Relaxed surfaces of ScPtP (P-62m)

Miller indices refer to the conventional cell with roughly a = 6.6 Å, c = 3.8 Å. A slab's termination, or an adsorbate's site, needn't be the most stable one. Unless it was free, the lattice is the bulk crystal's, which may come from another functional.

A (11-21) slab (15 P, 15 Pt and 15 Sc atoms), relaxed in r2SCAN with the first 13 atoms held:
45
Lattice="7.6028 0 0 -0.916 7.5474 0 0 0 26.1144" pbc="T T F"
P 6.687 1.827 11.188
P 1.008 6.858 11.188
P 4.809 5.428 12.434
Pt 3.074 3.47 12.545
Sc 1.189 1.342 12.92
Pt 5.914 0.429 13.002
Pt -0.286 5.923 13.002
Sc 5.952 3.264 13.437
Sc 2.523 6.302 13.437
P 3.847 1.482 13.68
P 1.008 3.998 13.68
P 0.046 0.052 14.926
Pt 4.998 5.641 15.037
P 1.017 1.148 7.513
Pt 6.112 6.898 7.81
Sc 4.156 4.691 7.985
Pt 3.398 1.685 8.269
Pt 1.263 3.577 8.269
Sc 6.248 2.039 8.412
P 6.755 4.667 8.443
Sc 1.271 6.449 8.412
P 3.819 7.268 8.443
P 3.088 3.485 9.888
Pt 1.063 1.2 9.988
Sc 5.949 6.715 10.429
Pt 5.572 3.848 10.481
Pt 3.149 5.995 10.481
Sc 4.024 1.164 10.933
Sc 0.671 4.135 10.933
Sc 3.091 3.489 15.427
Pt 2.531 0.617 15.523
Pt 0.308 2.587 15.523
Sc 5.407 0.878 15.947
Sc 0.22 5.473 15.947
P 5.783 3.614 16.114
P 2.89 6.176 16.114
P 1.806 2.039 17.577
Pt 4.238 2.655 17.878
Pt 2.125 4.527 17.878
Sc 4.965 5.604 17.92
Pt 0.157 0.177 18.227
Sc 7.059 2.991 18.345
Sc 2.119 7.368 18.345
P 5.491 0.702 18.673
P 0.035 5.536 18.673

A (30-32) slab (24 P, 24 Pt and 24 Sc atoms), relaxed in r2SCAN:
72
Lattice="6.571 0 0 0 16.1603 0 0 0 24.8858" pbc="T T F"
P 2.972 12.969 7.368
P 3.266 1.478 7.699
P 6.479 4.141 7.739
Sc 3.915 4.159 7.743
Pt 5.64 1.872 7.791
P 3.316 6.948 7.753
Sc 4.357 15.196 7.851
Pt 5.051 12.291 8.094
Sc 4.663 9.201 8.233
Pt 5.629 6.674 8.399
Pt 1.724 5.42 8.745
Sc 1.382 8.406 8.828
Pt 2.524 11.124 8.788
P 0.041 0.005 8.949
P 0.137 10.818 8.88
Sc 0.839 13.601 8.954
Sc 1.364 2.505 9.238
Pt 2.401 16.077 9.489
Sc 4.587 1.757 10.158
Pt 5.681 4.333 10.16
P 3.256 4.19 10.388
Sc 3.886 6.825 10.483
P 3.296 9.554 10.466
Pt 5.022 15.005 10.532
P 0.011 6.841 10.551
Sc 4.519 12.146 10.597
Pt 5.703 9.675 10.861
Sc 1.399 11.194 11.432
Pt 2.447 13.884 11.642
Sc 0.591 0.076 11.739
P 3.282 0.057 11.732
P 6.543 2.749 11.737
Pt 1.769 8.133 11.68
P 0.04 13.541 11.706
Pt 2.36 2.543 11.951
Sc 1.297 5.174 12.011
Sc 4.583 4.393 12.875
Pt 5.646 7.024 12.935
P 3.258 6.818 13.149
Sc 3.876 9.491 13.146
Pt 5.055 1.434 13.206
P 6.567 9.51 13.154
Pt 5.733 11.843 13.244
P 3.325 12.186 13.18
Sc 4.684 14.533 13.454
Pt 2.418 16.052 14.025
P 3.296 2.726 14.335
Sc 1.234 13.581 14.289
P 0.011 0.013 14.42
Sc 0.601 2.741 14.403
Pt 1.736 10.722 14.354
P 6.542 5.377 14.498
Pt 2.396 5.233 14.726
Sc 1.302 7.81 14.727
Pt 5.686 9.65 15.397
Sc 4.649 7.062 15.648
P 3.326 9.562 15.936
Sc 4.124 12.126 15.932
P 3.423 14.909 16.006
Sc 4.668 1.161 16.058
Pt 5.009 4.147 16.141
Pt 5.809 14.603 16.098
Pt 2.343 2.892 16.487
Sc 1.377 0.366 16.652
Pt 1.766 13.437 16.791
Sc 1.071 10.531 17.035
P 0.031 2.619 17.133
Sc 0.629 5.408 17.143
P 3.193 5.426 17.147
Pt 2.354 7.695 17.095
P 6.552 8.089 17.186
P 6.258 12.758 17.518

A (10-11) slab (24 P, 24 Pt and 24 Sc atoms), relaxed in r2SCAN:
72
Lattice="6.571 0 0 0 13.7125 0 0 0 27.5963" pbc="T T F"
P 6.095 1.28 7.669
Pt 1.561 0.234 7.939
Sc 4.562 10.24 7.876
Sc 1.382 3.146 8.018
P 0.13 5.363 8.525
P 3.169 12.288 8.46
Pt 5.669 12.724 8.487
Pt 2.533 5.897 8.643
P 3.436 8.092 8.67
Sc 3.873 1.106 9.089
Sc 0.732 7.904 9.172
Pt 2.249 10.205 9.352
P 3.436 3.729 9.484
P 6.51 10.644 9.526
Pt 5.841 3.034 9.646
Sc 4.77 5.969 10.218
Pt 5.079 8.752 10.331
Sc 1.226 12.978 10.331
Pt 1.798 2.305 10.717
Sc 4.5 11.96 10.909
Sc 1.446 5.147 10.968
Pt 5.625 0.876 11.555
P 3.212 0.59 11.713
P 0.102 7.425 11.719
Pt 2.504 7.878 11.663
P 6.507 3.155 12.038
Sc 0.623 10.075 12.118
Sc 3.899 3.2 12.242
P 3.287 10.104 12.265
P 3.396 5.849 12.708
Pt 5.781 5.405 12.787
Pt 2.288 12.352 12.814
P 6.466 12.688 12.762
Sc 1.225 1.332 13.472
Sc 4.729 8.107 13.451
Pt 5.094 10.93 13.696
Pt 1.809 4.459 13.9
Sc 4.51 0.344 14.125
Sc 1.444 7.281 14.146
P 3.181 2.701 14.834
Pt 5.574 3.036 14.782
Pt 2.496 9.983 14.81
P 0.11 9.54 14.889
P 0.001 5.284 15.331
Sc 0.613 12.189 15.355
Sc 3.909 5.313 15.479
P 3.221 12.233 15.558
P 6.498 1.086 15.883
Pt 5.789 7.51 15.934
P 3.387 7.963 15.877
Pt 2.339 0.8 16.041
Sc 4.732 10.241 16.629
Sc 1.215 3.428 16.688
Pt 5.083 13.084 16.879
Sc 4.511 2.411 17.265
Pt 1.793 6.637 17.265
Sc 1.484 9.42 17.378
Pt 2.555 12.355 17.951
P 3.224 4.745 18.07
P 0.15 11.659 18.112
Pt 5.534 5.184 18.244
Sc 4.017 7.484 18.424
Sc 0.588 0.57 18.507
P 0.15 7.297 18.926
Pt 5.819 9.491 18.953
Pt 2.383 2.664 19.11
P 6.455 3.101 19.136
P 3.415 10.025 19.071
Sc 4.668 12.242 19.578
Pt 4.847 1.442 19.658
Sc 1.276 5.149 19.72
P 2.81 0.396 19.927

A (20-21) slab (30 P, 30 Pt and 30 Sc atoms), relaxed in r2SCAN:
90
Lattice="6.571 0 0 0 19.0664 0 0 0 26.3139" pbc="T T F"
Pt 1.659 0.132 7.987
P 0.05 13.906 8.148
P 3.262 4.355 8.18
Sc 1.3 16.263 8.308
P 6.442 1.581 8.364
Sc 4.578 6.683 8.371
Sc 3.88 1.666 8.491
Sc 0.662 11.141 8.577
P 3.234 11.083 8.585
P 3.419 17.816 8.685
Pt 5.559 4.14 8.829
P 0.05 8.422 8.843
Pt 2.317 13.633 8.798
Pt 5.712 18.286 8.808
Pt 2.47 8.792 8.864
Sc 4.684 15.496 9.012
Sc 1.41 6.061 9.056
Pt 5.032 12.538 9.351
Pt 1.689 3.098 9.605
Sc 4.67 9.725 10.363
Sc 1.371 0.184 10.515
P 0.014 16.817 10.539
P 3.292 7.307 10.564
Pt 5.745 1.95 10.785
Pt 5.705 7.164 10.811
Pt 2.46 16.749 10.767
Sc 3.88 4.602 10.9
P 0.093 4.708 10.855
Pt 2.387 11.556 10.908
Sc 0.62 14.129 10.882
P 3.32 14.174 10.881
P 3.317 1.952 11.212
P 6.546 11.521 11.197
Sc 4.605 18.545 11.345
Sc 1.304 9.044 11.387
Pt 5.067 15.579 11.933
Pt 1.79 6.124 12.03
Sc 1.301 3.244 12.68
Sc 4.57 12.761 12.659
P 6.548 0.821 12.78
P 3.268 10.346 12.779
Pt 5.66 10.183 13.023
Pt 2.376 0.71 13.117
Sc 0.633 17.188 13.148
P 3.223 17.183 13.137
Pt 5.661 5.098 13.197
Sc 3.918 7.686 13.166
P 6.508 7.691 13.177
Pt 2.375 14.691 13.291
P 3.263 4.987 13.534
P 6.554 14.528 13.535
Sc 4.586 2.564 13.634
Sc 1.285 12.113 13.655
Pt 5.076 18.75 14.284
Pt 1.781 9.295 14.381
Sc 4.59 15.83 14.927
Sc 1.319 6.329 14.969
P 0.032 3.855 15.101
P 3.261 13.353 15.117
Sc 0.595 1.205 15.414
P 0.034 10.7 15.433
Sc 3.906 10.745 15.432
Pt 5.673 13.318 15.406
P 3.379 1.1 15.459
Pt 2.46 3.857 15.529
Pt 5.745 8.124 15.547
Pt 2.42 17.709 15.503
Sc 4.657 5.624 15.799
P 3.3 8.057 15.775
P 0.007 17.567 15.75
Sc 1.384 15.149 15.951
Pt 4.975 2.71 16.708
Pt 1.746 12.336 16.963
Sc 1.398 9.378 17.302
Sc 4.696 18.813 17.258
Pt 2.273 1.667 17.485
Pt 2.426 6.588 17.506
Pt 5.603 11.241 17.516
Pt 5.756 16.082 17.45
P 3.336 16.452 17.471
P 0.134 7.058 17.628
Sc 3.948 13.733 17.737
P 6.519 13.791 17.729
Sc 0.595 4.141 17.823
Sc 1.292 18.191 17.943
P 3.156 4.226 17.95
Sc 4.586 8.611 18.006
P 6.548 1.452 18.134
P 3.336 10.968 18.166
Pt 4.944 5.676 18.327
